Relaxed crystal structures

La8RuIr24Al15 (Cmm2), relaxed in r2SCAN:
{"group": "Cmm2", "cell": {"a": 11.224, "b": 15.431, "c": 9.718}, "sites": [["La", "2a", 0, 0, 0], ["La", "2b", 0, 0.5, 0.0031], ["La", "4c", 0.25, 0.25, 0.4998], ["La", "4d", 0.2498, 0, 0.4993], ["La", "4e", 0, 0.2502, 0.0015], ["Ru", "2a", 0, 0, 0.3375], ["Ir", "4e", 0, 0.1294, 0.4992], ["Ir", "4e", 0, 0.3768, 0.5017], ["Ir", "8f", 0.1223, 0.1284, 0.251], ["Ir", "8f", 0.1247, 0.1252, 0.7482], ["Ir", "8f", 0.1248, 0.3758, 0.754], ["Ir", "8f", 0.1256, 0.3768, 0.2491], ["Ir", "8f", 0.2475, 0.1247, 0.0008], ["Al", "2a", 0, 0, 0.6635], ["Al", "2b", 0, 0.5, 0.3348], ["Al", "2b", 0, 0.5, 0.6694], ["Al", "4c", 0.25, 0.25, 0.1666], ["Al", "4c", 0.25, 0.25, 0.8341], ["Al", "4d", 0.2459, 0, 0.1675], ["Al", "4d", 0.2485, 0, 0.8339], ["Al", "4e", 0, 0.2524, 0.6688], ["Al", "4e", 0, 0.2544, 0.3343]]}

La8Ir24AuAl15 (Cmm2), relaxed in r2SCAN:
{"group": "Cmm2", "cell": {"a": 11.251, "b": 15.442, "c": 9.746}, "sites": [["La", "2a", 0, 0, 0], ["La", "2b", 0, 0.5, 0.003], ["La", "4c", 0.25, 0.25, 0.5043], ["La", "4d", 0.2488, 0, 0.5045], ["La", "4e", 0, 0.2497, 0.002], ["Ir", "4e", 0, 0.1346, 0.5015], ["Ir", "4e", 0, 0.3772, 0.5022], ["Ir", "8f", 0.1232, 0.1252, 0.2514], ["Ir", "8f", 0.1252, 0.1328, 0.7525], ["Ir", "8f", 0.1251, 0.377, 0.756], ["Ir", "8f", 0.1265, 0.3762, 0.2535], ["Ir", "8f", 0.2496, 0.376, 0.0034], ["Au", "2a", 0, 0, 0.6656], ["Al", "2a", 0, 0, 0.3378], ["Al", "2b", 0, 0.5, 0.3353], ["Al", "2b", 0, 0.5, 0.6697], ["Al", "4c", 0.25, 0.25, 0.1696], ["Al", "4c", 0.25, 0.25, 0.8409], ["Al", "4d", 0.2472, 0, 0.1707], ["Al", "4d", 0.2467, 0, 0.836], ["Al", "4e", 0, 0.2532, 0.3321], ["Al", "4e", 0, 0.2559, 0.6698]]}

La8Ir24Al15Si (Cmm2), relaxed in r2SCAN:
{"group": "Cmm2", "cell": {"a": 11.297, "b": 15.166, "c": 9.784}, "sites": [["La", "2a", 0, 0, 0], ["La", "2b", 0, 0.5, 0.0126], ["La", "4c", 0.25, 0.25, 0.5064], ["La", "4d", 0.2512, 0, 0.5058], ["La", "4e", 0, 0.2501, 0.0059], ["Ir", "4e", 0, 0.1258, 0.5046], ["Ir", "4e", 0, 0.3815, 0.5065], ["Ir", "8f", 0.1236, 0.1268, 0.2566], ["Ir", "8f", 0.1251, 0.1251, 0.7549], ["Ir", "8f", 0.125, 0.374, 0.7568], ["Ir", "8f", 0.1256, 0.3811, 0.2568], ["Ir", "8f", 0.2498, 0.3741, 0.0063], ["Al", "2a", 0, 0, 0.3375], ["Al", "2a", 0, 0, 0.6695], ["Al", "2b", 0, 0.5, 0.6838], ["Al", "4c", 0.25, 0.25, 0.1756], ["Al", "4c", 0.25, 0.25, 0.8392], ["Al", "4d", 0.241, 0, 0.1694], ["Al", "4d", 0.2513, 0, 0.8398], ["Al", "4e", 0, 0.2506, 0.6695], ["Al", "4e", 0, 0.2546, 0.3402], ["Si", "2b", 0, 0.5, 0.3403]]}

La8Ir24Al15Si (Cmm2), relaxed in PBEsol:
{"group": "Cmm2", "cell": {"a": 11.167, "b": 15.308, "c": 9.672}, "sites": [["La", "2a", 0, 0, 0], ["La", "2b", 0, 0.5, 0.0126], ["La", "4c", 0.25, 0.25, 0.5062], ["La", "4d", 0.2517, 0, 0.5054], ["La", "4e", 0, 0.25, 0.0057], ["Ir", "4e", 0, 0.126, 0.5045], ["Ir", "4e", 0, 0.3812, 0.5064], ["Ir", "8f", 0.1238, 0.1268, 0.2567], ["Ir", "8f", 0.1252, 0.125, 0.7545], ["Ir", "8f", 0.125, 0.3741, 0.7567], ["Ir", "8f", 0.1256, 0.3808, 0.2565], ["Ir", "8f", 0.2497, 0.3742, 0.0061], ["Al", "2a", 0, 0, 0.3376], ["Al", "2a", 0, 0, 0.6691], ["Al", "2b", 0, 0.5, 0.6833], ["Al", "4c", 0.25, 0.25, 0.1752], ["Al", "4c", 0.25, 0.25, 0.839], ["Al", "4d", 0.2414, 0, 0.1694], ["Al", "4d", 0.2512, 0, 0.8396], ["Al", "4e", 0, 0.2507, 0.6696], ["Al", "4e", 0, 0.2544, 0.34], ["Si", "2b", 0, 0.5, 0.3399]]}

La8Ir24Al15Ge (Cmm2), relaxed in r2SCAN:
{"group": "Cmm2", "cell": {"a": 11.299, "b": 15.216, "c": 9.783}, "sites": [["La", "2a", 0, 0, 0], ["La", "2b", 0, 0.5, 0.0087], ["La", "4c", 0.25, 0.25, 0.5048], ["La", "4d", 0.2501, 0, 0.5046], ["La", "4e", 0, 0.2502, 0.0045], ["Ir", "4e", 0, 0.1251, 0.5033], ["Ir", "4e", 0, 0.3767, 0.5064], ["Ir", "8f", 0.124, 0.1259, 0.2546], ["Ir", "8f", 0.1255, 0.1246, 0.7535], ["Ir", "8f", 0.1248, 0.3742, 0.7553], ["Ir", "8f", 0.1264, 0.377, 0.2545], ["Ir", "8f", 0.2496, 0.3746, 0.0045], ["Al", "2a", 0, 0, 0.336], ["Al", "2a", 0, 0, 0.6687], ["Al", "2b", 0, 0.5, 0.678], ["Al", "4c", 0.25, 0.25, 0.172], ["Al", "4c", 0.25, 0.25, 0.8378], ["Al", "4d", 0.2441, 0, 0.1688], ["Al", "4d", 0.2516, 0, 0.8383], ["Al", "4e", 0, 0.2494, 0.6702], ["Al", "4e", 0, 0.2523, 0.3385], ["Ge", "2b", 0, 0.5, 0.3395]]}

La8Ir24GaAl15 (Cmm2), relaxed in r2SCAN:
{"group": "Cmm2", "cell": {"a": 11.29, "b": 15.24, "c": 9.777}, "sites": [["La", "2a", 0, 0, 0], ["La", "2b", 0, 0.5, 0.0036], ["La", "4c", 0.25, 0.25, 0.5024], ["La", "4d", 0.2493, 0, 0.5027], ["La", "4e", 0, 0.25, 0.0021], ["Ir", "4e", 0, 0.1255, 0.5013], ["Ir", "4e", 0, 0.3751, 0.5026], ["Ir", "8f", 0.1247, 0.1252, 0.2516], ["Ir", "8f", 0.1254, 0.3752, 0.253], ["Ir", "8f", 0.1247, 0.3749, 0.7524], ["Ir", "8f", 0.1257, 0.1254, 0.7522], ["Ir", "8f", 0.25, 0.125, 0.0024], ["Ga", "2a", 0, 0, 0.6683], ["Al", "2a", 0, 0, 0.3334], ["Al", "2b", 0, 0.5, 0.3364], ["Al", "2b", 0, 0.5, 0.6695], ["Al", "4c", 0.25, 0.25, 0.169], ["Al", "4c", 0.25, 0.25, 0.8357], ["Al", "4d", 0.2492, 0, 0.169], ["Al", "4d", 0.2515, 0, 0.8363], ["Al", "4e", 0, 0.2504, 0.3355], ["Al", "4e", 0, 0.2499, 0.6688]]}

La8TiIr24Al15 (Cmm2), relaxed in r2SCAN:
{"group": "Cmm2", "cell": {"a": 11.275, "b": 15.327, "c": 9.759}, "sites": [["La", "2a", 0, 0, 0], ["La", "2b", 0, 0.5, 0.0152], ["La", "4c", 0.25, 0.25, 0.5101], ["La", "4d", 0.2547, 0, 0.5117], ["La", "4e", 0, 0.2503, 0.0103], ["Ti", "2a", 0, 0, 0.3411], ["Ir", "4e", 0, 0.1276, 0.5089], ["Ir", "4e", 0, 0.376, 0.5116], ["Ir", "8f", 0.1237, 0.1275, 0.2599], ["Ir", "8f", 0.124, 0.3748, 0.7637], ["Ir", "8f", 0.126, 0.1244, 0.7571], ["Ir", "8f", 0.1261, 0.376, 0.2593], ["Ir", "8f", 0.2488, 0.1247, 0.0099], ["Al", "2a", 0, 0, 0.6681], ["Al", "2b", 0, 0.5, 0.3438], ["Al", "2b", 0, 0.5, 0.6811], ["Al", "4c", 0.25, 0.25, 0.1754], ["Al", "4c", 0.25, 0.25, 0.8432], ["Al", "4d", 0.2442, 0, 0.1786], ["Al", "4d", 0.2515, 0, 0.8432], ["Al", "4e", 0, 0.2505, 0.678], ["Al", "4e", 0, 0.253, 0.3438]]}

LaTi2Ir3 (P6/mmm), relaxed in r2SCAN:
{"group": "P6/mmm", "cell": {"a": 5.662, "c": 3.968}, "sites": [["La", "1a", 0, 0, 0], ["Ir", "3g", 0.5, 0, 0.5], ["Ti", "2c", "1/3", "2/3", 0]]}

La8Ir24Al15Sn (Cmm2), relaxed in r2SCAN:
{"group": "Cmm2", "cell": {"a": 11.309, "b": 15.334, "c": 9.79}, "sites": [["La", "2a", 0, 0, 0], ["La", "2b", 0, 0.5, 0.0068], ["La", "4c", 0.25, 0.25, 0.5012], ["La", "4d", 0.2439, 0, 0.4977], ["La", "4e", 0, 0.25, 0.9997], ["Ir", "4e", 0, 0.1239, 0.5007], ["Ir", "4e", 0, 0.3681, 0.4957], ["Ir", "8f", 0.1255, 0.1241, 0.2496], ["Ir", "8f", 0.1254, 0.1246, 0.7506], ["Ir", "8f", 0.1251, 0.375, 0.2508], ["Ir", "8f", 0.1276, 0.3697, 0.7525], ["Ir", "8f", 0.2493, 0.3759, 0.0011], ["Al", "2a", 0, 0, 0.3322], ["Al", "2a", 0, 0, 0.6694], ["Al", "2b", 0, 0.5, 0.3375], ["Al", "4c", 0.25, 0.25, 0.1664], ["Al", "4c", 0.25, 0.25, 0.8393], ["Al", "4d", 0.2509, 0, 0.1672], ["Al", "4d", 0.2511, 0, 0.8331], ["Al", "4e", 0, 0.2474, 0.3293], ["Al", "4e", 0, 0.248, 0.6674], ["Sn", "2b", 0, 0.5, 0.6642]]}
